Relaxed structures from a DFT study of Nb on Ta's site in Ta2O5 (C2/c)

They can include metastable forms and reference structures, such as a clean host or a free molecule. Learned potentials proposed many of the starting structures, and made any amorphous part.

A periodic cell (NbO50Ta19), relaxed in r2SCAN:
70
Lattice="6.4114 -7.3006 0.0282 -7.7548 -2.4335 5.341 -5.068 -7.3006 -5.3974" pbc="T T T"
Ta -0.777 -13.404 -4.119
O -5.409 -6.817 -4.054
Ta -3.63 -10.964 -3.968
Nb -3.643 -6.108 -3.979
O -1.79 -14.945 -3.38
O -1.787 -10.08 -3.381
O 2.119 -11.913 -2.816
O -4.299 -9.47 -2.845
O -0.769 -12.431 -2.556
O -7.182 -9.998 -2.584
O -0.765 -7.569 -2.553
O -3.279 -11.82 -2.02
O 3.131 -9.391 -1.993
O -3.276 -6.96 -2.011
Ta -7.849 -8.501 -1.461
O -6.071 -12.665 -1.365
Ta -1.435 -10.931 -1.431
O -6.076 -7.79 -1.371
Ta -1.445 -6.068 -1.439
Ta -4.288 -13.351 -1.284
Ta 2.117 -10.933 -1.255
O 0.34 -10.225 -1.343
Ta -4.297 -8.492 -1.281
Ta 2.11 -6.062 -1.253
O 0.334 -5.36 -1.341
O -2.461 -14.256 -0.699
O -8.867 -11.823 -0.728
O -2.455 -9.388 -0.698
O 3.954 -6.954 -0.67
O -2.455 -4.52 -0.696
O -4.963 -14.873 -0.153
O -4.965 -10.002 -0.164
O -4.965 -5.136 -0.164
O 1.444 -7.568 -0.134
O 1.444 -2.698 -0.137
O -7.854 -14.336 0.106
O -1.447 -11.902 0.132
O -7.854 -9.466 0.107
O -1.446 -7.031 0.134
O -1.446 -2.165 0.132
O -10.36 -10.082 0.641
O -3.957 -12.518 0.666
O -3.956 -7.648 0.67
O 2.455 -5.213 0.697
O -3.956 -2.781 0.667
Ta -8.525 -10.973 1.223
Ta -2.112 -8.537 1.249
Ta -8.527 -6.112 1.226
Ta -2.112 -3.672 1.248
O -6.746 -11.678 1.307
O -0.336 -9.244 1.341
O -6.747 -6.809 1.312
O -0.336 -4.377 1.342
Ta -4.973 -10.968 1.403
Ta 1.44 -8.536 1.431
Ta -4.972 -6.101 1.404
O -3.129 -10.077 1.989
O -9.534 -7.645 1.964
O -3.129 -5.211 1.989
O -5.643 -9.472 2.525
O -5.641 -4.602 2.525
O 0.768 -7.039 2.56
O -2.112 -7.565 2.815
O -8.523 -5.129 2.785
O -4.623 -6.956 3.352
O -4.624 -2.087 3.352
Ta -2.782 -10.932 3.933
Ta -2.782 -6.067 3.935
O -1.006 -10.222 4.03
Ta -5.64 -3.626 4.088

A periodic cell (NbO50Ta19, charge +2), relaxed in r2SCAN:
70
Lattice="6.4114 -7.3006 0.0282 -7.7548 -2.4335 5.341 -5.068 -7.3006 -5.3974" pbc="T T T"
Ta -0.855 -13.387 -4.133
Nb -3.71 -6.289 -4.101
Ta -3.626 -10.937 -3.972
O -5.476 -6.828 -4.029
O -1.816 -14.954 -3.363
O -1.77 -10.071 -3.382
O 2.823 -11.838 -2.92
O -4.299 -9.457 -2.865
O -0.831 -7.463 -2.655
O -0.792 -12.463 -2.538
O -7.185 -9.999 -2.548
O -3.255 -11.822 -2.003
O 3.13 -9.372 -1.967
O -3.31 -6.964 -2.026
Ta -1.418 -10.886 -1.516
O 0.437 -10.342 -1.483
Ta -7.855 -8.479 -1.472
O -6.094 -12.671 -1.358
O -6.083 -7.791 -1.363
Ta -1.484 -6.134 -1.358
O 0.283 -5.379 -1.367
Ta -4.314 -8.505 -1.277
Ta 2.064 -6.055 -1.259
Ta -4.315 -13.323 -1.247
Ta 2.216 -10.87 -1.069
O -8.875 -11.825 -0.735
O -2.424 -9.382 -0.72
O 3.931 -6.963 -0.668
O -2.481 -14.255 -0.627
O -2.428 -4.542 -0.609
O -4.998 -14.914 -0.167
O -4.951 -10.015 -0.163
O -4.939 -5.199 -0.246
O 1.449 -2.73 -0.169
O 1.426 -7.571 -0.13
O -7.872 -14.333 0.123
O -7.851 -9.465 0.096
O -1.376 -11.782 0.157
O -1.417 -7.066 0.187
O -1.458 -2.187 0.171
O -3.944 -12.485 0.639
O -10.368 -10.125 0.597
O -3.945 -7.672 0.666
O 2.435 -5.217 0.693
O -3.973 -2.793 0.651
Ta -8.464 -5.903 1.135
Ta -8.475 -10.969 1.164
O -6.737 -11.706 1.325
O -0.34 -9.276 1.346
Ta -2.125 -8.589 1.277
O -6.781 -6.807 1.289
Ta -2.052 -3.706 1.313
Ta -4.979 -10.94 1.43
Ta -4.978 -6.133 1.367
O -0.305 -4.416 1.394
Ta 1.388 -8.474 1.477
O -3.139 -10.099 2.009
O -3.146 -5.222 1.988
O -9.931 -7.411 2.137
O -5.657 -4.607 2.44
O -5.675 -9.461 2.512
O 0.744 -7.018 2.572
O -2.12 -7.594 2.829
O -8.531 -5.117 2.797
O -4.649 -6.963 3.335
O -4.635 -2.1 3.341
Ta -2.8 -6.102 3.925
Ta -2.779 -10.934 3.983
Ta -5.633 -3.675 4.017
O -0.995 -10.239 4.067

A periodic cell (NbO50Ta19, charge -2, atomic moments summing to 1.6 μB), relaxed in r2SCAN:
70
Lattice="6.4114 -7.3006 0.0282 -7.7548 -2.4335 5.341 -5.068 -7.3006 -5.3974" pbc="T T T"
Ta -0.752 -13.423 -4.144
O -5.433 -6.827 -4.055
Nb -3.63 -6.104 -3.956
Ta -3.632 -10.986 -3.94
O -1.795 -14.952 -3.385
O -1.799 -10.08 -3.398
O 2.107 -11.907 -2.802
O -4.315 -9.473 -2.838
O -0.772 -12.432 -2.563
O -7.173 -9.995 -2.585
O -0.756 -7.569 -2.557
O -3.284 -11.819 -2.013
O 3.138 -9.381 -1.992
O -3.263 -6.972 -1.986
Ta -1.43 -10.945 -1.465
Ta -7.852 -8.498 -1.474
Ta -1.447 -6.073 -1.464
O -6.077 -12.655 -1.37
O -6.071 -7.789 -1.358
Ta -4.311 -13.383 -1.254
O 0.335 -10.221 -1.349
Ta -4.299 -8.496 -1.272
O 0.331 -5.347 -1.342
Ta 2.113 -10.941 -1.243
Ta 2.095 -6.068 -1.238
O -2.452 -14.254 -0.703
O -8.846 -11.826 -0.738
O -2.452 -9.385 -0.701
O 3.93 -6.956 -0.681
O -2.454 -4.526 -0.698
O -4.964 -14.859 -0.167
O -4.964 -10.001 -0.156
O 1.43 -7.574 -0.141
O -4.971 -5.128 -0.146
O 1.445 -2.704 -0.118
O -7.862 -14.34 0.093
O -1.445 -11.904 0.121
O -7.834 -9.466 0.099
O -1.43 -7.03 0.129
O -1.44 -2.163 0.126
O -10.318 -10.109 0.631
O -3.955 -12.506 0.677
O -3.954 -7.644 0.676
O 2.429 -5.219 0.694
O -3.948 -2.767 0.676
Ta -8.522 -10.97 1.202
Ta -2.107 -8.531 1.225
Ta -8.529 -6.093 1.215
Ta -2.122 -3.662 1.233
O -6.741 -11.69 1.299
O -0.34 -9.252 1.338
O -6.749 -6.805 1.314
O -0.349 -4.374 1.332
Ta -4.974 -10.967 1.422
Ta -4.984 -6.092 1.431
Ta 1.433 -8.523 1.454
O -3.128 -10.072 1.981
O -9.504 -7.636 1.961
O -3.128 -5.213 1.984
O -5.653 -9.465 2.521
O 0.766 -7.036 2.54
O -5.629 -4.606 2.551
O -2.105 -7.567 2.803
O -8.514 -5.12 2.791
O -4.625 -6.961 3.367
O -4.617 -2.09 3.359
Ta -2.781 -10.926 3.925
Ta -2.783 -6.068 3.919
O -1.007 -10.21 4.021
Ta -5.652 -3.619 4.138

A periodic cell (NbO50Ta19, charge -1, atomic moments summing to 0.8 μB), relaxed in r2SCAN:
70
Lattice="6.4114 -7.3006 0.0282 -7.7548 -2.4335 5.341 -5.068 -7.3006 -5.3974" pbc="T T T"
Ta -0.756 -13.427 -4.13
Ta -3.63 -10.971 -3.962
O -5.431 -6.827 -4.039
Nb -3.631 -6.099 -3.982
O -1.798 -14.952 -3.379
O -1.796 -10.081 -3.386
O 2.104 -11.901 -2.813
O -4.307 -9.468 -2.845
O -0.782 -12.437 -2.555
O -7.178 -9.998 -2.584
O -0.761 -7.574 -2.554
O -3.29 -11.823 -2.025
O 3.132 -9.382 -1.991
O -3.268 -6.965 -2.004
Ta -7.849 -8.5 -1.464
Ta -1.445 -6.069 -1.453
O -6.072 -12.665 -1.368
Ta -1.428 -10.946 -1.445
O 0.333 -10.225 -1.355
O -6.074 -7.793 -1.357
Ta -4.292 -13.364 -1.273
Ta 2.117 -10.935 -1.263
Ta -4.292 -8.49 -1.28
O 0.332 -5.354 -1.34
Ta 2.106 -6.058 -1.248
O -2.458 -14.253 -0.7
O -8.85 -11.827 -0.736
O -2.457 -9.387 -0.699
O 3.932 -6.955 -0.678
O -2.454 -4.523 -0.697
O -4.966 -14.862 -0.167
O -4.96 -10.002 -0.161
O -4.968 -5.127 -0.159
O 1.437 -7.572 -0.134
O 1.442 -2.706 -0.136
O -7.862 -14.341 0.1
O -1.444 -11.902 0.134
O -7.845 -9.466 0.103
O -1.44 -7.028 0.129
O -1.444 -2.166 0.136
O -10.324 -10.116 0.631
O -3.954 -12.511 0.67
O -3.954 -7.643 0.671
O 2.439 -5.214 0.692
O -3.949 -2.776 0.679
Ta -8.531 -10.975 1.214
Ta -2.114 -8.536 1.235
Ta -8.528 -6.102 1.23
Ta -2.118 -3.671 1.244
O -6.741 -11.679 1.299
O -0.339 -9.244 1.339
O -6.742 -6.802 1.317
O -0.341 -4.373 1.34
Ta -4.975 -10.966 1.409
Ta 1.437 -8.536 1.436
Ta -4.979 -6.087 1.414
O -3.133 -10.072 1.988
O -9.507 -7.639 1.965
O -3.122 -5.215 1.99
O -5.65 -9.467 2.525
O -5.626 -4.601 2.542
O 0.766 -7.037 2.554
O -2.108 -7.568 2.807
O -8.52 -5.122 2.795
O -4.62 -6.961 3.353
O -4.622 -2.085 3.357
Ta -2.784 -10.929 3.937
Ta -2.778 -6.07 3.933
O -1.011 -10.214 4.022
Ta -5.65 -3.611 4.119

A periodic cell (NbO120Ta47), relaxed in r2SCAN:
168
Lattice="-12.8228 0 -0.0563 -3.7247 7.3006 -10.7666 -3.7247 -7.3006 -10.7666" pbc="T T T"
O -17.811 -0.348 -20.892
O -7.791 0.487 -20.19
O -10.581 -0.344 -19.546
O -13.089 0.268 -19.011
O -15.971 -0.27 -18.743
O -12.074 -2.087 -18.179
O -18.482 0.342 -18.201
Ta -10.232 -1.197 -17.597
Ta -16.65 1.235 -17.632
O -8.457 -0.491 -17.506
O -14.869 1.941 -17.535
Ta -6.678 -1.194 -17.416
Ta -13.094 1.24 -17.445
O -17.66 -2.088 -16.888
O -11.251 0.348 -16.862
O -17.662 2.783 -16.889
O -7.347 -2.702 -16.296
O -13.759 -0.268 -16.329
O -7.348 2.163 -16.298
O -16.648 0.27 -16.059
O -10.237 -2.163 -16.029
O -10.237 2.703 -16.031
O -12.747 -2.78 -15.493
O -6.336 -0.348 -15.465
O -12.747 2.087 -15.496
Ta -10.904 -3.669 -14.914
Ta -17.315 -1.234 -14.944
Ta -10.906 1.197 -14.915
Ta -17.317 3.63 -14.944
O -9.128 -4.373 -14.821
O -15.538 -1.941 -14.848
Ta -13.762 -1.231 -14.763
O -9.129 0.492 -14.822
O -15.54 2.927 -14.849
Ta -13.763 3.631 -14.758
Ta -7.35 -3.667 -14.731
Ta -7.351 1.197 -14.73
O -11.922 -0.346 -14.176
O -11.922 4.522 -14.177
O -5.508 -2.778 -14.147
O -5.511 2.088 -14.148
O -14.432 -4.601 -13.633
O -8.02 -2.167 -13.611
O -14.432 0.267 -13.64
O -8.021 2.7 -13.611
O -14.433 5.134 -13.64
O -17.317 -5.134 -13.374
O -17.317 -0.267 -13.374
O -17.318 4.601 -13.375
O -10.907 -2.699 -13.346
O -10.906 2.167 -13.348
O -7.005 -4.522 -12.781
O -13.417 -2.086 -12.812
O -7.004 0.345 -12.781
O -13.417 2.779 -12.81
O -7.005 5.213 -12.783
Ta -11.575 -6.066 -12.228
Ta -5.165 -3.632 -12.202
O -16.207 -2.932 -12.16
Ta -11.572 -1.196 -12.227
Ta -5.164 1.236 -12.201
O -16.21 1.941 -12.164
Ta -11.576 3.669 -12.229
Ta -5.164 6.102 -12.201
O -9.8 -5.358 -12.137
Ta -14.425 -3.62 -12.074
O -9.796 -0.49 -12.135
Ta -14.434 1.237 -12.073
O -9.799 4.375 -12.137
Ta -14.433 6.101 -12.072
Ta -8.024 -6.065 -12.047
Ta -8.02 -1.197 -12.044
Ta -8.022 3.671 -12.045
O -12.599 -4.521 -11.492
O -6.179 -2.088 -11.463
O -12.592 0.347 -11.492
O -6.181 2.781 -11.463
O -12.592 5.213 -11.493
O -15.102 -0.271 -10.957
O -15.103 4.598 -10.955
O -15.103 -5.141 -10.946
O -8.691 -2.702 -10.928
O -8.691 2.165 -10.928
O -8.691 7.032 -10.929
O -11.579 -7.031 -10.661
O -11.583 -2.166 -10.664
O -11.58 2.703 -10.661
O -5.167 -4.6 -10.634
O -5.168 0.269 -10.633
O -5.169 5.137 -10.633
O -7.679 -5.213 -10.098
O -14.093 -2.783 -10.128
O -7.678 -0.347 -10.097
O -14.091 2.087 -10.125
O -7.678 4.521 -10.098
Ta -5.844 -6.102 -9.516
O -10.47 -4.375 -9.454
Ta -12.249 -3.675 -9.538
Ta -5.837 -1.235 -9.515
O -10.472 0.493 -9.453
Ta -12.249 1.198 -9.544
Ta -5.837 3.631 -9.516
O -10.472 5.357 -9.455
Ta -12.249 6.064 -9.543
Nb -15.125 -6.109 -9.406
Ta -8.697 -3.667 -9.36
O -4.06 -1.942 -9.425
Ta -15.107 -1.234 -9.387
Ta -8.695 1.199 -9.36
O -4.061 2.925 -9.425
Ta -15.107 3.633 -9.387
Ta -8.697 6.065 -9.361
O -13.259 -5.21 -8.805
O -6.854 -2.778 -8.779
O -13.266 -0.345 -8.808
O -6.854 2.089 -8.778
O -13.266 4.52 -8.807
O -2.951 -4.608 -8.216
O -9.365 -2.165 -8.243
O -2.954 0.267 -8.214
O -9.364 2.7 -8.242
O -2.954 5.133 -8.215
O -5.838 -5.133 -7.95
O -12.249 -2.697 -7.977
O -12.25 2.167 -7.977
O -5.839 -0.266 -7.948
O -5.839 4.602 -7.949
O -8.347 -4.52 -7.414
O -14.761 -2.09 -7.442
O -8.349 0.347 -7.412
O -14.76 2.778 -7.44
Ta -12.919 -1.198 -6.86
Ta -12.92 3.67 -6.859
Ta -6.508 -3.629 -6.83
O -11.143 -0.49 -6.766
Ta -6.508 1.237 -6.831
O -11.143 4.374 -6.767
O -4.729 -2.928 -6.741
Ta -9.367 -1.196 -6.675
O -4.732 1.942 -6.738
Ta -9.366 3.671 -6.676
Ta -2.952 -3.635 -6.649
Ta -2.955 1.237 -6.647
O -7.524 -2.085 -6.095
O -13.936 0.347 -6.122
O -7.525 2.781 -6.093
O -10.034 -2.701 -5.559
O -10.035 2.166 -5.557
O -3.623 -0.269 -5.531
O -12.924 -2.163 -5.291
O -6.512 0.27 -5.263
O -12.923 2.702 -5.291
O -2.611 -2.781 -4.701
O -9.022 -0.346 -4.728
O -2.61 2.086 -4.699
Ta -13.592 1.197 -4.176
O -5.404 -1.941 -4.056
Ta -7.18 -1.237 -4.147
O -11.815 0.493 -4.082
Ta -3.627 -1.237 -3.965
Ta -10.037 1.197 -3.991
O -1.786 -0.345 -3.382
O -8.198 2.089 -3.409
O -4.297 0.266 -2.847
O -7.183 -0.266 -2.58
O -9.693 0.346 -2.042
O -12.486 -0.492 -1.396
O -2.457 0.347 -0.698

A periodic cell (NbO120Ta47, charge +2), relaxed in r2SCAN:
168
Lattice="-12.8228 0 -0.0563 -3.7247 7.3006 -10.7666 -3.7247 -7.3006 -10.7666" pbc="T T T"
O -17.815 -0.386 -20.929
O -7.857 0.473 -20.168
O -10.599 -0.356 -19.548
O -13.095 0.27 -19.027
O -16.03 -0.151 -18.847
O -12.075 -2.086 -18.183
O -18.51 0.346 -18.214
Ta -10.234 -1.207 -17.594
Ta -16.67 1.179 -17.553
O -14.898 1.922 -17.56
O -8.459 -0.505 -17.504
Ta -13.108 1.237 -17.464
Ta -6.685 -1.211 -17.414
O -17.657 -2.082 -16.886
O -11.251 0.352 -16.875
O -17.611 2.774 -16.809
O -7.294 2.123 -16.376
O -7.347 -2.711 -16.294
O -13.767 -0.261 -16.336
O -10.238 -2.159 -16.017
O -16.611 0.24 -16.013
O -10.208 2.729 -16.047
O -12.749 -2.77 -15.494
O -6.316 -0.351 -15.466
O -12.721 2.085 -15.523
Ta -10.874 1.218 -14.96
Ta -10.915 -3.661 -14.913
Ta -17.336 -1.28 -14.911
O -9.104 0.508 -14.855
Ta -17.218 3.619 -14.899
O -9.143 -4.377 -14.813
O -15.546 -1.961 -14.841
Ta -13.787 -1.236 -14.772
Ta -7.326 1.208 -14.754
O -15.48 2.898 -14.829
Ta -13.7 3.632 -14.787
Ta -7.371 -3.675 -14.724
O -11.909 -0.335 -14.191
O -5.486 2.103 -14.156
O -11.908 4.531 -14.191
O -5.518 -2.802 -14.133
O -7.993 2.719 -13.655
O -14.438 5.139 -13.705
O -14.429 -4.607 -13.618
O -8.016 -2.163 -13.612
O -14.417 0.268 -13.646
O -17.325 -5.142 -13.355
O -17.321 -0.283 -13.365
O -10.895 2.167 -13.375
O -17.294 4.618 -13.357
O -10.911 -2.693 -13.334
O -7.017 -4.522 -12.767
O -13.413 -2.089 -12.814
O -7 0.356 -12.806
O -13.398 2.793 -12.826
O -6.995 5.225 -12.8
Ta -11.551 -1.112 -12.328
Ta -11.592 -6.063 -12.236
Ta -5.174 -3.646 -12.183
O -16.217 -2.94 -12.153
O -9.784 -0.46 -12.172
Ta -5.158 1.238 -12.206
O -16.208 1.953 -12.187
Ta -11.551 3.659 -12.246
O -9.781 4.378 -12.158
Ta -5.16 6.119 -12.195
O -9.82 -5.341 -12.128
Ta -14.436 -3.608 -12.071
Ta -14.429 1.259 -12.088
Ta -8.007 3.663 -12.066
Ta -14.429 6.062 -12.131
Ta -8.054 -6.049 -12.036
Ta -8.002 -1.188 -12.049
O -6.183 -2.085 -11.467
O -12.585 0.367 -11.513
O -6.173 2.786 -11.474
O -12.58 5.217 -11.501
O -12.615 -4.521 -11.418
O -15.104 -0.236 -10.961
O -8.681 2.168 -10.951
O -15.087 4.585 -10.984
O -15.132 -5.181 -10.949
O -8.704 -2.685 -10.93
O -8.7 7.033 -10.936
O -11.583 -7.042 -10.678
O -11.524 -2.039 -10.658
O -11.561 2.713 -10.67
O -5.168 -4.597 -10.604
O -5.164 0.276 -10.634
O -5.17 5.151 -10.631
O -14.085 -2.729 -10.161
O -7.707 -5.208 -10.099
O -7.671 -0.337 -10.107
O -14.076 2.101 -10.137
O -7.672 4.523 -10.116
Ta -12.2 -3.444 -9.646
Ta -12.212 6.037 -9.575
Nb -15.187 -6.288 -9.516
Ta -5.928 -6.084 -9.526
O -10.514 -4.347 -9.455
Ta -5.832 -1.222 -9.519
O -10.464 0.507 -9.46
Ta -12.24 1.214 -9.547
Ta -5.828 3.636 -9.523
Ta -8.727 -3.635 -9.353
O -4.051 -1.931 -9.43
Ta -15.119 -1.177 -9.384
Ta -8.69 1.213 -9.373
O -4.051 2.935 -9.434
Ta -15.1 3.639 -9.398
O -10.461 5.339 -9.434
Ta -8.678 6.057 -9.367
O -6.856 -2.779 -8.792
O -13.258 -0.324 -8.802
O -6.846 2.095 -8.784
O -13.255 4.54 -8.808
O -13.658 -4.96 -8.63
O -15.06 -4.534 -8.367
O -9.369 -2.14 -8.253
O -9.358 2.71 -8.25
O -2.958 0.302 -8.22
O -2.946 5.151 -8.235
O -12.253 -2.661 -7.978
O -12.241 2.179 -7.979
O -5.841 4.6 -7.951
O -5.854 -5.158 -7.945
O -5.833 -0.267 -7.944
O -8.339 -4.509 -7.419
O -14.754 -2.046 -7.429
O -8.339 0.359 -7.421
O -14.755 2.794 -7.445
Ta -6.503 -3.622 -6.86
O -4.632 -3.052 -6.869
Ta -12.912 3.676 -6.858
Ta -12.904 -1.167 -6.841
O -11.126 -0.472 -6.753
Ta -6.505 1.25 -6.84
O -11.142 4.394 -6.77
Ta -9.351 -1.173 -6.674
O -4.728 1.955 -6.735
Ta -9.368 3.674 -6.681
Ta -2.952 1.265 -6.639
Ta -2.849 -3.548 -6.482
O -7.492 -2.074 -6.113
O -13.93 0.364 -6.119
O -7.528 2.787 -6.088
O -10.005 -2.707 -5.589
O -10.04 2.175 -5.556
O -3.61 -0.267 -5.535
O -12.921 -2.164 -5.28
O -6.505 0.286 -5.266
O -12.921 2.716 -5.283
O -2.607 -2.78 -4.727
O -9.01 -0.34 -4.732
O -2.613 2.089 -4.695
Ta -7.165 -1.212 -4.156
Ta -13.585 1.214 -4.172
O -5.388 -1.935 -4.084
O -11.816 0.495 -4.078
Ta -10.043 1.205 -3.993
Ta -3.644 -1.163 -3.928
O -1.787 -0.337 -3.381
O -8.208 2.098 -3.393
O -4.334 0.303 -2.867
O -7.17 -0.256 -2.581
O -9.69 0.336 -2.046
O -12.471 -0.487 -1.37
O -2.478 0.356 -0.709

A periodic cell (NbO120Ta47, charge -1, atomic moments summing to 0.8 μB), relaxed in r2SCAN:
168
Lattice="-12.8228 0 -0.0563 -3.7247 7.3006 -10.7666 -3.7247 -7.3006 -10.7666" pbc="T T T"
O -17.772 -0.385 -20.905
O -7.815 0.47 -20.167
O -10.589 -0.355 -19.541
O -13.093 0.268 -19.006
O -15.973 -0.277 -18.741
O -12.079 -2.091 -18.178
O -18.477 0.334 -18.189
Ta -10.236 -1.195 -17.601
Ta -16.651 1.233 -17.639
O -8.462 -0.494 -17.497
O -14.869 1.939 -17.53
Ta -6.679 -1.19 -17.42
Ta -13.096 1.244 -17.439
O -17.661 -2.091 -16.888
O -11.253 0.346 -16.861
O -17.659 2.778 -16.886
O -7.344 -2.703 -16.297
O -13.76 -0.269 -16.322
O -7.349 2.166 -16.293
O -16.647 0.268 -16.059
O -10.238 -2.164 -16.032
O -10.237 2.698 -16.028
O -12.745 -2.781 -15.496
O -6.337 -0.349 -15.463
O -12.75 2.09 -15.49
Ta -10.902 -3.668 -14.916
Ta -17.314 -1.23 -14.947
Ta -10.906 1.204 -14.917
Ta -17.321 3.632 -14.944
O -9.125 -4.372 -14.825
O -15.538 -1.94 -14.85
Ta -13.76 -1.234 -14.756
O -9.13 0.492 -14.821
O -15.543 2.93 -14.842
Ta -7.347 -3.666 -14.731
Ta -7.355 1.197 -14.729
Ta -13.769 3.643 -14.745
O -5.508 -2.777 -14.15
O -11.922 -0.344 -14.179
O -11.913 4.516 -14.177
O -5.512 2.086 -14.146
O -14.426 -4.595 -13.647
O -8.02 -2.163 -13.614
O -14.434 0.267 -13.638
O -8.021 2.699 -13.609
O -14.414 5.13 -13.62
O -17.316 -5.133 -13.377
O -17.317 -0.267 -13.374
O -17.324 4.601 -13.374
O -10.902 -2.699 -13.35
O -10.904 2.16 -13.342
O -7.004 -4.518 -12.785
O -13.41 -2.082 -12.813
O -7.004 0.345 -12.779
O -13.412 2.772 -12.806
O -7.012 5.213 -12.779
Ta -11.575 -6.065 -12.229
Ta -5.162 -3.63 -12.202
O -16.209 -2.923 -12.164
Ta -11.574 -1.197 -12.229
Ta -5.165 1.234 -12.201
O -16.211 1.94 -12.163
Ta -11.571 3.666 -12.228
Ta -5.165 6.107 -12.198
O -9.8 -5.353 -12.144
Ta -14.43 -3.629 -12.07
O -9.797 -0.489 -12.138
Ta -14.433 1.236 -12.07
O -9.795 4.373 -12.138
Ta -8.026 -6.06 -12.045
Ta -8.023 -1.198 -12.044
Ta -8.02 3.671 -12.042
Ta -14.439 6.123 -12.046
O -12.587 -4.515 -11.497
O -6.179 -2.084 -11.463
O -12.592 0.349 -11.49
O -6.182 2.777 -11.463
O -12.578 5.202 -11.5
O -15.089 -5.12 -10.957
O -15.101 -0.268 -10.954
O -15.109 4.592 -10.954
O -8.691 -2.698 -10.931
O -8.692 2.163 -10.927
O -8.697 7.034 -10.929
O -11.563 -7.034 -10.665
O -11.574 -2.161 -10.666
O -11.575 2.699 -10.658
O -5.169 -4.603 -10.641
O -5.167 0.269 -10.633
O -5.171 5.128 -10.633
O -7.693 -5.206 -10.107
O -14.084 -2.773 -10.123
O -7.677 -0.345 -10.098
O -14.088 2.084 -10.125
O -7.68 4.518 -10.096
Ta -5.829 -6.124 -9.526
O -10.468 -4.368 -9.455
Ta -12.251 -3.673 -9.537
Ta -5.837 -1.237 -9.516
O -10.47 0.491 -9.452
Ta -12.246 1.198 -9.545
Ta -5.837 3.632 -9.516
O -10.467 5.355 -9.458
Ta -12.259 6.062 -9.549
Nb -15.118 -6.099 -9.4
Ta -8.696 -3.671 -9.363
O -4.058 -1.939 -9.426
Ta -15.104 -1.235 -9.385
Ta -8.694 1.198 -9.359
O -4.064 2.92 -9.423
Ta -15.11 3.629 -9.387
Ta -8.703 6.066 -9.36
O -13.227 -5.208 -8.803
O -6.856 -2.772 -8.785
O -13.263 -0.342 -8.808
O -6.856 2.087 -8.779
O -13.268 4.51 -8.804
O -2.963 -4.587 -8.215
O -9.363 -2.159 -8.246
O -2.953 0.27 -8.215
O -9.365 2.7 -8.243
O -2.957 5.13 -8.215
O -5.856 -5.134 -7.951
O -12.239 -2.692 -7.971
O -5.837 -0.265 -7.951
O -12.248 2.163 -7.974
O -5.84 4.598 -7.946
O -8.365 -4.516 -7.414
O -14.754 -2.078 -7.443
O -8.347 0.348 -7.413
O -14.76 2.776 -7.438
Ta -12.913 -1.198 -6.86
Ta -12.92 3.668 -6.86
Ta -6.499 -3.642 -6.841
O -11.138 -0.487 -6.764
Ta -6.508 1.235 -6.833
O -11.143 4.373 -6.765
Ta -2.953 -3.629 -6.656
O -4.738 -2.923 -6.745
Ta -9.363 -1.202 -6.674
O -4.731 1.941 -6.739
Ta -9.367 3.668 -6.674
Ta -2.954 1.235 -6.644
O -7.528 -2.084 -6.096
O -13.937 0.347 -6.122
O -7.524 2.781 -6.096
O -10.038 -2.697 -5.554
O -10.032 2.164 -5.561
O -3.624 -0.268 -5.532
O -12.92 -2.161 -5.288
O -6.509 0.27 -5.266
O -12.923 2.7 -5.293
O -2.606 -2.774 -4.686
O -9.019 -0.344 -4.726
O -2.61 2.086 -4.7
Ta -7.182 -1.241 -4.153
Ta -13.591 1.195 -4.176
O -5.404 -1.941 -4.055
O -11.813 0.493 -4.085
Ta -3.629 -1.237 -3.962
Ta -10.037 1.201 -3.987
O -1.789 -0.343 -3.383
O -8.191 2.09 -3.416
O -4.297 0.268 -2.846
O -7.184 -0.268 -2.586
O -9.69 0.355 -2.042
O -12.493 -0.485 -1.405
O -2.473 0.345 -0.709

A periodic cell (NbO50Ta19, charge +2), relaxed in HSE06:
70
Lattice="6.4114 -7.3006 0.0282 -7.7548 -2.4335 5.341 -5.068 -7.3006 -5.3974" pbc="T T T"
Ta -0.859 -13.383 -4.141
Nb -3.704 -6.28 -4.1
Ta -3.62 -10.933 -3.965
O -5.468 -6.794 -4.038
O -1.816 -14.943 -3.354
O -1.767 -10.064 -3.373
O 2.836 -11.865 -2.909
O -4.286 -9.467 -2.847
O -0.845 -7.457 -2.671
O -0.799 -12.451 -2.561
O -7.199 -9.99 -2.574
O -3.252 -11.829 -2.006
O 3.131 -9.385 -1.974
O -3.314 -6.976 -2.028
Ta -1.414 -10.888 -1.524
O 0.44 -10.366 -1.475
Ta -7.857 -8.484 -1.478
O -6.089 -12.702 -1.354
O -6.084 -7.823 -1.366
Ta -1.493 -6.14 -1.367
O 0.283 -5.414 -1.365
Ta -4.308 -8.51 -1.275
Ta 2.066 -6.06 -1.255
Ta -4.308 -13.324 -1.24
Ta 2.218 -10.872 -1.064
O -8.873 -11.83 -0.727
O -2.422 -9.393 -0.714
O 3.935 -6.972 -0.661
O -2.479 -14.258 -0.621
O -2.429 -4.547 -0.603
O -4.924 -5.19 -0.222
O -4.985 -14.913 -0.147
O -4.942 -10.007 -0.143
O 1.44 -7.562 -0.106
O 1.462 -2.726 -0.147
O -7.885 -14.339 0.103
O -1.384 -11.786 0.142
O -7.874 -9.467 0.078
O -1.437 -7.07 0.166
O -1.472 -2.197 0.151
O -3.944 -12.479 0.633
O -10.379 -10.118 0.592
O -3.979 -2.787 0.635
O -3.947 -7.667 0.659
O 2.437 -5.212 0.688
Ta -8.46 -5.893 1.124
Ta -8.481 -10.958 1.162
O -6.742 -11.668 1.324
O -0.344 -9.241 1.348
Ta -2.133 -8.585 1.272
O -6.771 -6.776 1.285
Ta -2.051 -3.705 1.305
Ta -4.976 -10.935 1.433
Ta -4.97 -6.128 1.373
O -0.305 -4.389 1.393
Ta 1.386 -8.462 1.489
O -3.139 -10.091 2.014
O -3.14 -5.215 1.996
O -9.952 -7.411 2.147
O -5.66 -9.471 2.533
O -5.642 -4.615 2.464
O 0.757 -7.022 2.593
O -2.135 -7.587 2.809
O -8.543 -5.108 2.775
O -4.651 -6.97 3.331
O -4.637 -2.108 3.334
Ta -2.803 -6.107 3.921
Ta -2.783 -10.942 3.979
Ta -5.63 -3.679 4.025
O -0.996 -10.272 4.063
